Relaxed structures: Cu2ZnGeS4

In Cu2ZnGeS4, one Ge atom in 5 was replaced by Ag, Te or Au. All runs used one cell of 40 atoms, in which the atoms and the lattice relaxed.

Cu2ZnGeS4 (I-4), relaxed in optB88-vdW (CP2K):
{"group": "I-4", "cell": {"a": 5.386, "c": 10.691}, "sites": [["Cu", "2a", 0, 0, 0], ["Cu", "2d", 0, 0.5, 0.75], ["Ge", "2c", 0, 0.5, 0.25], ["S", "8g", 0.2436, 0.752, 0.1266], ["Zn", "2b", 0, 0, 0.5]]}

Ag substituting for Ge in Cu2ZnGeS4 (I-4), 1 in 5, relaxed in r2SCAN (our DFT code):
{"group": "I-4", "cell": {"a": 11.893, "c": 10.576}, "sites": [["Ag", "2c", 0, 0.5, 0.25], ["Cu", "2b", 0, 0, 0.5], ["Cu", "2d", 0, 0.5, 0.75], ["Cu", "8g", 0.0971, 0.7996, 0.2457], ["Cu", "8g", 0.0979, 0.2958, 0.9978], ["Ge", "8g", 0.1034, 0.8001, 0.7482], ["S", "8g", 0.0465, 0.1513, 0.8692], ["S", "8g", 0.0501, 0.6601, 0.1158], ["S", "8g", 0.0514, 0.1482, 0.375], ["S", "8g", 0.0541, 0.6519, 0.6269], ["S", "8g", 0.2448, 0.2534, 0.1302], ["Zn", "2a", 0, 0, 0], ["Zn", "8g", 0.1038, 0.3024, 0.502]]}

Ag substituting for Ge in Cu2ZnGeS4 (I-4), 1 in 5, relaxed in PBEsol (our DFT code):
{"group": "I-4", "cell": {"a": 11.799, "c": 10.515}, "sites": [["Ag", "2c", 0, 0.5, 0.25], ["Cu", "2b", 0, 0, 0.5], ["Cu", "2d", 0, 0.5, 0.75], ["Cu", "8g", 0.097, 0.7999, 0.2468], ["Cu", "8g", 0.0985, 0.2964, 0.9978], ["Ge", "8g", 0.1031, 0.7999, 0.7485], ["S", "8g", 0.049, 0.1515, 0.8703], ["S", "8g", 0.0493, 0.6599, 0.1172], ["S", "8g", 0.0496, 0.1481, 0.3757], ["S", "8g", 0.0539, 0.6495, 0.6258], ["S", "8g", 0.2447, 0.745, 0.3711], ["Zn", "2a", 0, 0, 0], ["Zn", "8g", 0.1038, 0.3025, 0.5017]]}

Ag substituting for Ge in Cu2ZnGeS4 (I-4), 1 in 5, relaxed in r2SCAN+SOC (our DFT code):
{"group": "I-4", "cell": {"a": 11.892, "c": 10.575}, "sites": [["Ag", "2c", 0, 0.5, 0.25], ["Cu", "2b", 0, 0, 0.5], ["Cu", "2d", 0, 0.5, 0.75], ["Cu", "8g", 0.0972, 0.7996, 0.2457], ["Cu", "8g", 0.0979, 0.2958, 0.9978], ["Ge", "8g", 0.1034, 0.8001, 0.7482], ["S", "8g", 0.0465, 0.1513, 0.8691], ["S", "8g", 0.05, 0.6601, 0.1159], ["S", "8g", 0.0514, 0.1482, 0.375], ["S", "8g", 0.0541, 0.6519, 0.6269], ["S", "8g", 0.2448, 0.2534, 0.1302], ["Zn", "2a", 0, 0, 0], ["Zn", "8g", 0.1038, 0.3025, 0.502]]}

Ag substituting for Ge in Cu2ZnGeS4 (I-4), 1 in 5, relaxed in HSE06 (our DFT code):
{"group": "I-4", "cell": {"a": 11.995, "c": 10.602}, "sites": [["Ag", "2c", 0, 0.5, 0.25], ["Cu", "2b", 0, 0, 0.5], ["Cu", "2d", 0, 0.5, 0.75], ["Cu", "8g", 0.0976, 0.2956, 0.9986], ["Cu", "8g", 0.0983, 0.8001, 0.2443], ["Ge", "8g", 0.1034, 0.8001, 0.7479], ["S", "8g", 0.0436, 0.152, 0.8692], ["S", "8g", 0.0503, 0.6592, 0.1167], ["S", "8g", 0.0534, 0.1479, 0.3735], ["S", "8g", 0.0541, 0.6547, 0.6273], ["S", "8g", 0.2451, 0.2506, 0.1312], ["Zn", "2a", 0, 0, 0], ["Zn", "8g", 0.1035, 0.302, 0.5012]]}

Ag substituting for Ge in Cu2ZnGeS4 (I-4), 1 in 5, relaxed in optB88-vdW (CP2K):
{"group": "I-4", "cell": {"a": 12.068, "c": 10.744}, "sites": [["Ag", "2c", 0, 0.5, 0.25], ["Cu", "2b", 0, 0, 0.5], ["Cu", "2d", 0, 0.5, 0.75], ["Cu", "8g", 0.0967, 0.799, 0.2459], ["Cu", "8g", 0.0984, 0.2964, 0.998], ["Ge", "8g", 0.1032, 0.7999, 0.7485], ["S", "8g", 0.048, 0.1512, 0.8699], ["S", "8g", 0.0498, 0.6599, 0.1159], ["S", "8g", 0.0506, 0.1482, 0.3754], ["S", "8g", 0.0537, 0.6507, 0.6263], ["S", "8g", 0.2453, 0.2545, 0.1295], ["Zn", "2a", 0, 0, 0], ["Zn", "8g", 0.1038, 0.3025, 0.5014]]}

Te substituting for Ge in Cu2ZnGeS4 (I-4), 1 in 5, relaxed in r2SCAN (our DFT code):
{"group": "I-4", "cell": {"a": 11.936, "c": 10.647}, "sites": [["Cu", "2b", 0, 0, 0.5], ["Cu", "2d", 0, 0.5, 0.75], ["Cu", "8g", 0.0974, 0.8022, 0.2493], ["Cu", "8g", 0.1008, 0.2971, 0.9932], ["Ge", "8g", 0.1031, 0.801, 0.749], ["S", "8g", 0.0452, 0.1505, 0.8688], ["S", "8g", 0.0519, 0.1479, 0.3753], ["S", "8g", 0.0533, 0.6527, 0.6286], ["S", "8g", 0.0537, 0.6673, 0.1081], ["S", "8g", 0.2433, 0.2532, 0.1308], ["Te", "2c", 0, 0.5, 0.25], ["Zn", "2a", 0, 0, 0], ["Zn", "8g", 0.1029, 0.2959, 0.5078]]}

Te substituting for Ge in Cu2ZnGeS4 (I-4), 1 in 5, relaxed in PBEsol (our DFT code):
{"group": "I-4", "cell": {"a": 11.846, "c": 10.586}, "sites": [["Cu", "2b", 0, 0, 0.5], ["Cu", "2d", 0, 0.5, 0.75], ["Cu", "8g", 0.0975, 0.8023, 0.2502], ["Cu", "8g", 0.1013, 0.2974, 0.9936], ["Ge", "8g", 0.1029, 0.8006, 0.7494], ["S", "8g", 0.0476, 0.1507, 0.8699], ["S", "8g", 0.0502, 0.1476, 0.3759], ["S", "8g", 0.0532, 0.6504, 0.6278], ["S", "8g", 0.0534, 0.6684, 0.1085], ["S", "8g", 0.2436, 0.255, 0.1294], ["Te", "2c", 0, 0.5, 0.25], ["Zn", "2a", 0, 0, 0], ["Zn", "8g", 0.1025, 0.296, 0.5071]]}

Te substituting for Ge in Cu2ZnGeS4 (I-4), 1 in 5, relaxed in r2SCAN+SOC (our DFT code):
{"group": "I-4", "cell": {"a": 11.935, "c": 10.648}, "sites": [["Cu", "2b", 0, 0, 0.5], ["Cu", "2d", 0, 0.5, 0.75], ["Cu", "8g", 0.0974, 0.8021, 0.2492], ["Cu", "8g", 0.1008, 0.2971, 0.9932], ["Ge", "8g", 0.1032, 0.801, 0.749], ["S", "8g", 0.0451, 0.1505, 0.8687], ["S", "8g", 0.0519, 0.1479, 0.3753], ["S", "8g", 0.0534, 0.6527, 0.6287], ["S", "8g", 0.0538, 0.6675, 0.1078], ["S", "8g", 0.2432, 0.2533, 0.1308], ["Te", "2c", 0, 0.5, 0.25], ["Zn", "2a", 0, 0, 0], ["Zn", "8g", 0.1029, 0.2958, 0.5078]]}

Te substituting for Ge in Cu2ZnGeS4 (I-4), 1 in 5, relaxed in HSE06 (our DFT code):
{"group": "I-4", "cell": {"a": 12.04, "c": 10.686}, "sites": [["Cu", "2b", 0, 0, 0.5], ["Cu", "2d", 0, 0.5, 0.75], ["Cu", "8g", 0.0979, 0.8026, 0.2486], ["Cu", "8g", 0.1014, 0.2973, 0.9932], ["Ge", "8g", 0.1028, 0.8013, 0.7489], ["S", "8g", 0.0425, 0.1507, 0.8685], ["S", "8g", 0.0532, 0.6557, 0.6296], ["S", "8g", 0.0535, 0.6632, 0.1097], ["S", "8g", 0.0542, 0.1481, 0.3742], ["S", "8g", 0.2433, 0.2503, 0.1321], ["Te", "2c", 0, 0.5, 0.25], ["Zn", "2a", 0, 0, 0], ["Zn", "8g", 0.1031, 0.2955, 0.5081]]}

Te substituting for Ge in Cu2ZnGeS4 (I-4), 1 in 5, relaxed in optB88-vdW (CP2K):
{"group": "I-4", "cell": {"a": 12.115, "c": 10.813}, "sites": [["Cu", "2b", 0, 0, 0.5], ["Cu", "2d", 0, 0.5, 0.75], ["Cu", "8g", 0.0972, 0.8015, 0.2499], ["Cu", "8g", 0.1013, 0.2969, 0.9923], ["Ge", "8g", 0.1031, 0.8009, 0.7493], ["S", "8g", 0.0465, 0.15, 0.869], ["S", "8g", 0.0509, 0.148, 0.3759], ["S", "8g", 0.0531, 0.6515, 0.6283], ["S", "8g", 0.0536, 0.6686, 0.1069], ["S", "8g", 0.2434, 0.2545, 0.1298], ["Te", "2c", 0, 0.5, 0.25], ["Zn", "2a", 0, 0, 0], ["Zn", "8g", 0.1027, 0.2958, 0.5078]]}

Au substituting for Ge in Cu2ZnGeS4 (I-4), 1 in 5, relaxed in r2SCAN (our DFT code):
{"group": "I-4", "cell": {"a": 11.89, "c": 10.565}, "sites": [["Au", "2c", 0, 0.5, 0.25], ["Cu", "2b", 0, 0, 0.5], ["Cu", "2d", 0, 0.5, 0.75], ["Cu", "8g", 0.0973, 0.7998, 0.2457], ["Cu", "8g", 0.0977, 0.2962, 0.9984], ["Ge", "8g", 0.1031, 0.8, 0.7482], ["S", "8g", 0.0466, 0.1516, 0.8698], ["S", "8g", 0.0497, 0.6585, 0.1175], ["S", "8g", 0.0514, 0.1482, 0.3748], ["S", "8g", 0.054, 0.6518, 0.6266], ["S", "8g", 0.2449, 0.2529, 0.13], ["Zn", "2a", 0, 0, 0], ["Zn", "8g", 0.1035, 0.3021, 0.502]]}

Au substituting for Ge in Cu2ZnGeS4 (I-4), 1 in 5, relaxed in PBEsol (our DFT code):
{"group": "I-4", "cell": {"a": 11.798, "c": 10.507}, "sites": [["Au", "2c", 0, 0.5, 0.25], ["Cu", "2b", 0, 0, 0.5], ["Cu", "2d", 0, 0.5, 0.75], ["Cu", "8g", 0.0972, 0.8002, 0.2467], ["Cu", "8g", 0.0983, 0.2967, 0.9983], ["Ge", "8g", 0.1028, 0.7998, 0.7484], ["S", "8g", 0.049, 0.1518, 0.8709], ["S", "8g", 0.0491, 0.6587, 0.1184], ["S", "8g", 0.0496, 0.1481, 0.3755], ["S", "8g", 0.0538, 0.6494, 0.6256], ["S", "8g", 0.245, 0.745, 0.3711], ["Zn", "2a", 0, 0, 0], ["Zn", "8g", 0.1036, 0.3021, 0.5018]]}

Au substituting for Ge in Cu2ZnGeS4 (I-4), 1 in 5, relaxed in r2SCAN+SOC (our DFT code):
{"group": "I-4", "cell": {"a": 11.89, "c": 10.559}, "sites": [["Au", "2c", 0, 0.5, 0.25], ["Cu", "2b", 0, 0, 0.5], ["Cu", "2d", 0, 0.5, 0.75], ["Cu", "8g", 0.0973, 0.8, 0.2458], ["Cu", "8g", 0.0977, 0.2963, 0.9986], ["Ge", "8g", 0.103, 0.7999, 0.7481], ["S", "8g", 0.0465, 0.1517, 0.8699], ["S", "8g", 0.0496, 0.6582, 0.1181], ["S", "8g", 0.0515, 0.1481, 0.3748], ["S", "8g", 0.054, 0.6517, 0.6265], ["S", "8g", 0.245, 0.2528, 0.13], ["Zn", "2a", 0, 0, 0], ["Zn", "8g", 0.1035, 0.3021, 0.5018]]}

Au substituting for Ge in Cu2ZnGeS4 (I-4), 1 in 5, relaxed in HSE06 (our DFT code):
{"group": "I-4", "cell": {"a": 12.012, "c": 10.55}, "sites": [["Au", "2c", 0, 0.5, 0.25], ["Cu", "2b", 0, 0, 0.5], ["Cu", "2d", 0, 0.5, 0.75], ["Cu", "8g", 0.0968, 0.2965, 0.0005], ["Cu", "8g", 0.099, 0.8022, 0.2457], ["Ge", "8g", 0.103, 0.7993, 0.7478], ["S", "8g", 0.0432, 0.1528, 0.8703], ["S", "8g", 0.0503, 0.6582, 0.1214], ["S", "8g", 0.0538, 0.6541, 0.6264], ["S", "8g", 0.054, 0.1475, 0.3733], ["S", "8g", 0.2458, 0.2496, 0.1305], ["Zn", "2a", 0, 0, 0], ["Zn", "8g", 0.1032, 0.3021, 0.4999]]}

Au substituting for Ge in Cu2ZnGeS4 (I-4), 1 in 5, relaxed in optB88-vdW (CP2K):
{"group": "I-4", "cell": {"a": 12.063, "c": 10.731}, "sites": [["Au", "2c", 0, 0.5, 0.25], ["Cu", "2b", 0, 0, 0.5], ["Cu", "2d", 0, 0.5, 0.75], ["Cu", "8g", 0.0969, 0.7994, 0.2458], ["Cu", "8g", 0.0983, 0.2968, 0.9988], ["Ge", "8g", 0.1028, 0.7998, 0.7484], ["S", "8g", 0.0481, 0.1516, 0.8706], ["S", "8g", 0.0493, 0.6581, 0.1179], ["S", "8g", 0.0506, 0.1481, 0.3751], ["S", "8g", 0.0536, 0.6505, 0.626], ["S", "8g", 0.2455, 0.2539, 0.1294], ["Zn", "2a", 0, 0, 0], ["Zn", "8g", 0.1035, 0.3022, 0.5012]]}
